Relaxed point defects in TiSn4O10 (P-1)

Each is one defect in a periodic cell, named by the atoms that it adds and removes. Nearby atoms may have rearranged, and its site needn't be the most stable one. Unless it was free, the lattice is the bulk crystal's, which may come from another functional.

One interstitial O atom (O81Sn32Ti8, charge -2), loosely relaxed in r2SCAN:
121
Lattice="9.4578 -5.6792 0.0118 9.4711 5.6783 -0.0092 0.011 2.6029 13.1172" pbc="T T T"
Sn 11.91 -2.903 0.039
Sn 7.089 -2.784 0.016
Sn 0.179 0.099 0.047
Sn 14.252 0.073 0.019
Sn 7.165 2.876 0
Sn 11.833 2.864 0.005
Sn 4.595 0.163 0.101
O 2.509 0.639 0.368
O 8.031 -4.484 0.763
O 13.202 -1.443 0.812
O 8.04 1.185 0.777
O 12.761 1.241 0.776
O 8.633 4.062 0.83
O 3.848 -1.657 0.882
O 8.56 -1.645 0.875
O 4.023 1.987 1.367
O 6.121 -2.971 1.823
O 10.848 -2.948 1.824
O 15.117 -0.189 1.845
O 10.86 2.721 1.818
O 5.679 -0.178 1.871
O 10.376 -0.167 1.869
O 6.312 2.827 1.878
O 10.297 5.528 2.009
Ti 14.091 -2.01 2.456
Ti 4.758 -1.761 2.592
Ti 9.492 -1.77 2.615
Sn 16.569 1.032 2.58
Sn 2.449 1.096 2.55
Sn 7.141 1.084 2.624
Sn 11.867 1.066 2.61
Ti 9.458 3.926 2.594
O 8.548 -3.341 3.357
O 8.099 -0.565 3.41
O 12.812 -0.587 3.374
O 3.385 -0.544 3.382
O 8.597 2.319 3.392
O 13.301 2.362 3.371
O 8.072 5.085 3.401
O 3.69 2.428 3.627
O 5.657 -1.838 4.37
O 10.376 -1.849 4.375
O 1.488 0.999 4.425
O 15.696 1.016 4.447
O 5.644 3.817 4.352
O 10.41 3.833 4.367
O 6.212 1.003 4.453
O 10.974 0.993 4.462
Sn 9.465 -3.522 5.21
Sn 7.119 -0.671 5.22
Sn 11.892 -0.709 5.197
Sn 9.506 2.185 5.227
Sn 14.22 2.187 5.219
Sn 7.083 4.975 5.188
Sn 11.869 5.021 5.19
Sn 4.782 2.228 5.295
O 8.028 -2.314 6.049
O 13.307 0.531 6.046
O 8.555 6.187 6.025
O 3.845 0.533 6.056
O 8.557 0.54 6.055
O 8.045 3.369 6.053
O 12.78 3.381 6.051
O 12.796 -2.265 6.163
O 10.939 4.907 7.049
O 10.374 -3.6 7.079
O 6.182 -0.778 7.069
O 10.909 -0.753 7.057
O 5.69 2.061 7.12
O 10.385 2.086 7.094
O 15.125 2.071 7.083
O 6.191 4.891 7.065
Sn 7.102 -2.407 7.902
Sn 11.794 -2.372 7.94
Sn 4.738 0.41 7.902
Sn 9.469 0.422 7.908
Sn 14.212 0.407 7.903
Sn 7.141 3.276 7.905
Sn 11.842 3.275 7.9
Sn 9.489 6.087 7.867
O 8.55 -1.229 8.742
O 3.264 1.609 8.659
O 8.003 1.602 8.708
O 12.745 1.598 8.683
O 17.488 1.602 8.673
O 8.59 4.443 8.748
O 13.283 -1.216 8.792
O 13.301 4.439 8.757
O 10.389 0.254 9.748
O 6.149 3.203 9.71
O 10.875 3.153 9.724
O 15.612 3.176 9.72
O 10.42 5.909 9.707
O 10.842 -2.518 9.752
O 5.627 0.276 9.757
O 15.138 0.272 9.751
Ti 9.41 -1.31 10.541
Sn 2.389 1.518 10.496
Sn 11.845 1.502 10.528
Sn 16.6 1.534 10.515
Sn 7.049 1.564 10.549
Ti 4.767 4.36 10.517
Ti 9.508 4.361 10.519
Ti 14.206 4.352 10.514
O 3.884 2.779 11.213
O 13.321 2.79 11.25
O 8.581 -2.887 11.292
O 8.019 -0.084 11.287
O 12.845 -0.133 11.323
O 8.574 2.783 11.26
O 8.117 5.556 11.281
O 12.834 5.564 11.3
O 10.248 -1.221 12.218
O 10.41 4.241 12.246
O 15.135 4.307 12.24
O 10.813 6.984 12.227
O 15.688 1.441 12.334
O 5.676 4.298 12.258
O 10.965 1.412 12.357
O 6.15 1.506 12.393
Sn 9.503 2.587 13.114

One interstitial O atom (O81Sn32Ti8), loosely relaxed in r2SCAN:
121
Lattice="9.4578 -5.6792 0.0118 9.4711 5.6783 -0.0092 0.011 2.6029 13.1172" pbc="T T T"
Sn 11.816 -2.847 0.043
Sn 4.745 -0.007 0.003
Sn 14.188 -0.018 0.014
Sn 11.829 2.829 0.007
Sn 7.083 2.854 0.001
Sn 9.479 5.668 -0.001
O 7.884 1.132 0.702
O 7.994 -4.526 0.792
O 3.282 1.15 0.785
O 12.709 1.146 0.792
O 3.865 -1.687 0.866
O 8.587 -1.678 0.856
O 13.302 -1.684 0.894
O 8.589 3.984 0.855
O 10.78 -3.103 1.802
O 6.15 -2.946 1.836
O 9.983 0.382 1.777
O 6.135 2.74 1.832
O 5.651 -0.162 1.876
O 15.119 -0.164 1.857
O 10.956 2.807 1.866
O 10.384 5.488 1.856
O 10.935 -0.731 2.077
Ti 9.421 -1.796 2.622
Ti 4.772 -1.723 2.617
Ti 14.223 -1.74 2.644
Sn 2.381 1.064 2.629
Sn 7.124 1.093 2.612
Sn 16.575 1.08 2.628
Ti 9.5 3.932 2.606
Sn 11.934 1.151 2.671
O 8.57 -3.349 3.403
O 3.37 -0.568 3.409
O 8.082 -0.579 3.41
O 8.573 2.347 3.358
O 3.816 2.372 3.376
O 13.354 2.379 3.404
O 8.102 5.117 3.393
O 12.973 -0.479 3.499
O 10.391 -1.88 4.406
O 5.665 -1.843 4.385
O 6.22 0.995 4.448
O 10.943 0.978 4.43
O 5.693 3.804 4.368
O 10.392 3.822 4.372
O 1.485 0.975 4.465
O 15.69 0.995 4.468
Sn 7.119 -0.683 5.233
Sn 11.856 -0.696 5.223
Sn 4.748 2.174 5.228
Sn 9.478 2.173 5.221
Sn 7.135 4.989 5.215
Sn 11.86 4.984 5.221
Sn 9.485 -3.503 5.261
Sn 14.236 2.184 5.261
O 3.835 0.511 6.042
O 8.574 0.511 6.037
O 8.575 6.193 6.036
O 8.026 -2.32 6.074
O 12.776 -2.314 6.078
O 13.279 0.537 6.072
O 8.044 3.36 6.058
O 12.777 3.363 6.066
O 10.389 -3.624 7.109
O 6.185 -0.785 7.081
O 10.919 -0.789 7.075
O 5.656 2.054 7.08
O 10.394 2.051 7.075
O 15.128 2.057 7.108
O 6.188 4.894 7.06
O 10.928 4.888 7.07
Sn 7.101 -2.413 7.92
Sn 11.831 -2.416 7.918
Sn 4.736 0.395 7.895
Sn 9.476 0.394 7.896
Sn 14.2 0.392 7.907
Sn 7.096 3.263 7.9
Sn 11.833 3.251 7.906
Sn 9.478 6.074 7.879
O 3.274 1.581 8.676
O 7.988 1.568 8.651
O 12.738 1.584 8.692
O 17.475 1.585 8.678
O 8.563 4.433 8.745
O 8.562 -1.251 8.773
O 13.279 -1.246 8.78
O 13.294 4.423 8.763
O 10.858 -2.537 9.74
O 6.109 3.139 9.711
O 10.861 3.147 9.727
O 15.591 3.145 9.731
O 10.393 5.925 9.74
O 5.632 0.224 9.76
O 10.377 0.237 9.763
O 15.111 0.234 9.766
Ti 9.48 -1.348 10.526
Sn 2.389 1.501 10.513
Sn 7.079 1.479 10.478
Sn 11.832 1.494 10.52
Sn 16.574 1.499 10.505
Ti 4.74 4.345 10.52
Ti 14.196 4.321 10.513
Ti 9.493 4.383 10.492
O 8.533 2.766 11.162
O 8.089 -0.127 11.313
O 12.803 -0.135 11.334
O 3.846 2.75 11.26
O 13.292 2.755 11.273
O 18.032 2.759 11.266
O 12.816 5.53 11.306
O 8.09 5.551 11.297
O 5.626 4.278 12.249
O 10.353 4.275 12.229
O 10.376 -1.424 12.258
O 15.673 1.44 12.344
O 15.098 4.258 12.267
O 10.959 7.107 12.339
O 6.24 1.439 12.352
O 10.93 1.442 12.368
Sn 9.362 2.58 12.983
Sn 7.105 -0.259 13.121

One interstitial O atom (O81Sn32Ti8, charge +2), loosely relaxed in r2SCAN:
121
Lattice="9.4578 -5.6792 0.0118 9.4711 5.6783 -0.0092 0.011 2.6029 13.1172" pbc="T T T"
Sn 14.175 -0.01 0.003
O 7.988 -4.516 0.804
O 13.39 -1.78 0.809
O 3.286 1.126 0.781
O 8.101 1.16 0.792
O 12.704 1.177 0.843
O 3.859 -1.683 0.884
O 8.617 -1.634 0.902
O 8.535 4.02 0.856
O 10.718 -3.126 1.726
O 10.814 2.834 1.735
O 6.16 -2.918 1.835
O 5.69 -0.137 1.849
O 6.214 2.678 1.795
O 15.054 -0.185 1.887
O 10.347 5.502 1.858
O 10.449 -0.039 1.984
O 11.491 -1.087 2.256
Ti 14.349 -1.911 2.486
Ti 4.819 -1.656 2.609
Sn 2.36 1.05 2.603
Sn 7.195 1.046 2.625
Sn 16.512 1.075 2.605
Ti 9.404 3.991 2.602
Ti 9.404 -1.909 2.674
Sn 11.85 1.474 2.704
O 12.547 -0.549 3.181
O 3.811 2.376 3.316
O 8.541 -3.368 3.411
O 3.373 -0.551 3.4
O 8.117 -0.602 3.413
O 8.599 2.342 3.368
O 13.409 2.406 3.418
O 8.044 5.121 3.393
O 10.411 3.833 4.325
O 5.586 3.892 4.312
O 10.348 -1.853 4.418
O 5.685 -1.794 4.376
O 1.47 1.007 4.443
O 6.237 1.032 4.433
O 15.68 1.034 4.459
O 10.959 1.059 4.466
Sn 4.729 2.207 5.205
Sn 7.078 5.021 5.221
Sn 11.853 5.016 5.217
Sn 9.47 -3.511 5.296
Sn 7.134 -0.645 5.256
Sn 11.755 -0.638 5.294
Sn 9.462 2.238 5.258
Sn 14.264 2.25 5.281
O 12.722 -2.286 6.028
O 3.831 0.542 6.023
O 8.605 0.527 6.035
O 13.307 0.515 5.962
O 7.987 3.38 6.035
O 8.559 6.186 6.036
O 8.013 -2.316 6.069
O 12.769 3.384 6.054
O 10.383 -3.622 7.115
O 6.183 -0.774 7.078
O 10.907 -0.767 7.125
O 5.633 2.085 7.06
O 10.385 2.085 7.089
O 15.117 2.062 7.113
O 6.166 4.902 7.056
O 10.914 4.9 7.053
Sn 7.1 -2.403 7.925
Sn 11.836 -2.422 7.914
Sn 4.739 0.412 7.885
Sn 9.468 0.433 7.924
Sn 14.183 0.395 7.884
Sn 7.078 3.273 7.9
Sn 11.838 3.282 7.905
Sn 9.468 6.073 7.892
O 7.972 1.585 8.648
O 3.276 1.586 8.666
O 12.725 1.579 8.652
O 17.468 1.591 8.677
O 8.566 4.417 8.74
O 13.297 -1.257 8.752
O 8.554 -1.231 8.772
O 13.304 4.435 8.753
O 10.85 -2.53 9.722
O 15.11 0.236 9.749
O 6.118 3.141 9.717
O 10.87 3.142 9.722
O 15.589 3.153 9.729
O 10.406 5.908 9.735
O 5.649 0.233 9.752
O 10.372 0.256 9.78
Ti 9.471 -1.352 10.503
Sn 2.379 1.515 10.497
Sn 7.1 1.487 10.488
Sn 11.855 1.496 10.502
Sn 16.561 1.504 10.506
Ti 4.764 4.343 10.492
Ti 14.222 4.342 10.5
Ti 9.509 4.352 10.471
O 8.556 2.758 11.204
O 8.105 -0.119 11.327
O 12.822 -0.148 11.286
O 3.84 2.766 11.251
O 13.288 2.767 11.271
O 18.02 2.767 11.257
O 8.121 5.55 11.264
O 12.841 5.561 11.28
O 10.381 -1.448 12.235
O 10.391 4.232 12.234
O 5.672 4.246 12.256
O 15.098 4.261 12.274
O 10.95 7.102 12.325
O 6.251 1.435 12.357
O 11.001 1.423 12.395
O 15.686 1.419 12.357
Sn 9.457 2.553 13.005
Sn 7.119 -0.252 13.118
Sn 11.857 -0.317 13.086
Sn 4.751 2.574 13.091
Sn 7.167 5.402 13.051
Sn 11.867 5.43 13.064
Sn 9.476 8.271 13.096

One interstitial O atom (O81Sn32Ti8, charge -1, atomic moments summing to 0.9 μB), loosely relaxed in r2SCAN:
121
Lattice="9.4578 -5.6792 0.0118 9.4711 5.6783 -0.0092 0.011 2.6029 13.1172" pbc="T T T"
Sn 9.493 -5.623 0.015
Sn 7.079 -2.818 0.005
Sn 14.2 -0.012 0.005
Sn 7.11 2.857 0.001
O 7.924 -4.547 0.731
O 13.272 -1.683 0.845
O 3.226 1.196 0.786
O 8.023 1.218 0.77
O 12.735 1.164 0.767
O 8.59 4.044 0.844
O 3.813 -1.659 0.857
O 8.358 -1.502 0.881
O 10.164 -3.103 1.113
O 6.09 -2.981 1.817
O 10.392 -0.197 1.817
O 6.139 2.719 1.803
O 10.855 2.712 1.804
O 0.929 -0.154 1.87
O 5.615 -0.17 1.851
O 15.096 -0.203 1.862
Ti 9.559 -1.862 2.533
O 11.321 -2.651 2.642
Ti 4.739 -1.77 2.612
Ti 14.162 -1.817 2.61
Sn 7.116 1.049 2.601
Sn 11.829 1.06 2.601
Sn 16.56 1.062 2.598
Ti 9.468 3.914 2.586
Sn 2.405 1.064 2.656
O 8.567 2.351 3.35
O 8.574 -3.379 3.354
O 3.349 -0.597 3.408
O 8.09 -0.577 3.37
O 12.83 -0.573 3.412
O 4.027 2.212 3.365
O 13.289 2.329 3.353
O 8.092 5.106 3.376
O 5.64 -1.853 4.353
O 10.958 1.013 4.44
O 15.686 1 4.445
O 5.661 3.842 4.361
O 10.383 3.833 4.355
O 10.187 -1.718 4.542
O 1.495 0.978 4.489
O 6.278 0.992 4.475
Sn 9.462 -3.501 5.225
Sn 7.172 -0.718 5.183
Sn 11.815 -0.699 5.211
Sn 4.805 2.167 5.245
Sn 9.472 2.174 5.21
Sn 14.201 2.164 5.211
Sn 7.124 4.992 5.198
Sn 11.856 4.981 5.221
O 12.752 -2.346 6.022
O 3.848 0.505 6.038
O 8.581 0.507 6.043
O 13.29 0.495 6.022
O 8.024 3.35 6.042
O 12.764 3.349 6.047
O 8.575 6.177 6.022
O 7.962 -2.384 6.052
O 6.191 -0.786 7.042
O 10.373 -3.625 7.077
O 10.968 -0.764 7.102
O 5.654 2.065 7.108
O 10.381 2.069 7.07
O 15.088 2.052 7.079
O 6.194 4.889 7.052
O 10.931 4.895 7.068
Sn 7.066 -2.423 7.897
Sn 11.842 -2.442 7.878
Sn 4.746 0.375 7.885
Sn 9.482 0.394 7.883
Sn 14.191 0.378 7.876
Sn 7.111 3.265 7.901
Sn 11.831 3.258 7.891
Sn 9.479 6.081 7.878
O 8.546 -1.257 8.72
O 3.281 1.564 8.663
O 8.01 1.582 8.665
O 12.729 1.573 8.654
O 17.457 1.579 8.658
O 8.567 4.431 8.746
O 13.301 4.41 8.748
O 13.303 -1.277 8.752
O 10.826 -2.577 9.652
O 5.66 0.22 9.739
O 10.378 0.23 9.738
O 15.117 0.231 9.736
O 6.134 3.144 9.721
O 10.857 3.149 9.706
O 15.587 3.141 9.717
O 10.382 5.913 9.741
Ti 9.462 -1.369 10.471
Sn 2.364 1.512 10.493
Sn 7.11 1.486 10.495
Sn 11.835 1.504 10.481
Sn 16.572 1.499 10.494
Ti 4.763 4.343 10.5
Ti 9.476 4.344 10.512
Ti 14.203 4.337 10.516
O 8.555 2.766 11.241
O 8.1 -0.14 11.312
O 12.841 -0.112 11.278
O 3.812 2.782 11.253
O 13.298 2.762 11.251
O 18.025 2.751 11.25
O 8.085 5.541 11.289
O 12.818 5.55 11.285
O 10.493 -1.529 12.057
O 10.378 4.258 12.239
O 15.1 4.265 12.249
O 6.15 1.416 12.297
O 10.928 1.444 12.296
O 15.663 1.422 12.327
O 5.641 4.266 12.255
O 10.941 7.101 12.328
Sn 11.822 -0.241 13.055
Sn 4.72 2.609 13.114
Sn 9.452 2.591 13.11
Sn 11.841 5.437 13.107

One interstitial O atom (O81Sn32Ti8, charge +1, atomic moments summing to 0.9 μB), loosely relaxed in r2SCAN:
121
Lattice="9.4578 -5.6792 0.0118 9.4711 5.6783 -0.0092 0.011 2.6029 13.1172" pbc="T T T"
O 8.001 -4.517 0.797
O 3.291 1.144 0.779
O 7.997 1.157 0.753
O 12.727 1.161 0.809
O 3.867 -1.68 0.875
O 13.318 -1.716 0.859
O 8.601 -1.646 0.88
O 8.572 4.002 0.855
O 10.734 -3.148 1.753
O 6.165 -2.934 1.835
O 10.238 0.203 1.818
O 6.151 2.721 1.81
O 10.91 2.795 1.821
O 10.386 5.484 1.847
O 15.093 -0.18 1.858
O 5.677 -0.149 1.857
O 11.037 -0.966 2.045
Ti 14.249 -1.808 2.573
Ti 4.806 -1.691 2.614
Sn 2.383 1.048 2.615
Sn 7.142 1.09 2.617
Sn 16.544 1.061 2.609
Ti 9.47 3.949 2.602
Ti 9.355 -1.864 2.67
Sn 11.951 1.276 2.691
O 8.541 -3.373 3.419
O 3.387 -0.555 3.409
O 8.098 -0.578 3.409
O 12.832 -0.493 3.398
O 8.586 2.344 3.355
O 3.809 2.37 3.35
O 13.393 2.418 3.419
O 8.087 5.114 3.388
O 5.644 3.846 4.338
O 10.368 -1.874 4.399
O 5.693 -1.816 4.383
O 6.227 1.018 4.442
O 10.943 1.01 4.428
O 10.404 3.834 4.353
O 1.481 0.988 4.451
O 15.682 1.004 4.455
Sn 7.128 -0.654 5.249
Sn 11.832 -0.671 5.225
Sn 4.738 2.192 5.217
Sn 9.477 2.202 5.228
Sn 7.114 5.002 5.212
Sn 11.864 5 5.218
Sn 9.485 -3.508 5.283
Sn 14.261 2.22 5.271
O 3.838 0.527 6.035
O 8.588 0.527 6.035
O 13.299 0.538 6.028
O 8.024 3.37 6.042
O 8.57 6.193 6.036
O 8.029 -2.309 6.074
O 12.756 -2.299 6.055
O 12.784 3.379 6.064
O 10.394 -3.624 7.111
O 6.19 -0.777 7.083
O 10.919 -0.778 7.073
O 5.652 2.067 7.065
O 10.396 2.069 7.072
O 15.137 2.061 7.107
O 6.184 4.895 7.052
O 10.927 4.895 7.06
Sn 7.107 -2.406 7.927
Sn 11.835 -2.409 7.914
Sn 4.74 0.406 7.893
Sn 9.483 0.412 7.902
Sn 14.199 0.396 7.894
Sn 7.096 3.265 7.896
Sn 11.839 3.266 7.905
Sn 9.48 6.075 7.885
O 7.992 1.577 8.646
O 3.278 1.59 8.668
O 12.74 1.586 8.671
O 17.48 1.59 8.675
O 8.568 4.43 8.74
O 8.566 -1.239 8.766
O 13.29 -1.245 8.765
O 13.301 4.432 8.757
O 10.855 -2.534 9.728
O 6.116 3.139 9.707
O 10.866 3.146 9.72
O 15.593 3.15 9.729
O 10.404 5.918 9.736
O 5.644 0.231 9.754
O 10.385 0.241 9.761
O 15.119 0.235 9.752
Ti 9.478 -1.35 10.51
Sn 2.389 1.508 10.503
Sn 7.095 1.482 10.479
Sn 11.843 1.495 10.506
Sn 16.574 1.502 10.5
Ti 4.759 4.344 10.502
Ti 14.209 4.332 10.505
Ti 9.503 4.371 10.476
O 8.54 2.768 11.175
O 8.102 -0.122 11.315
O 12.821 -0.136 11.309
O 3.846 2.759 11.253
O 13.291 2.761 11.266
O 18.029 2.763 11.259
O 12.831 5.545 11.296
O 8.107 5.552 11.284
O 10.383 -1.439 12.241
O 5.657 4.259 12.248
O 10.374 4.258 12.232
O 6.247 1.436 12.35
O 15.678 1.426 12.344
O 15.107 4.256 12.267
O 10.958 7.103 12.33
O 10.947 1.427 12.365
Sn 9.403 2.58 12.981
Sn 7.116 -0.254 13.114
Sn 11.838 -0.28 13.114
Sn 4.756 2.585 13.101
Sn 14.197 2.585 13.115
Sn 7.126 5.435 13.09
Sn 11.856 5.434 13.1
Sn 9.488 8.27 13.101
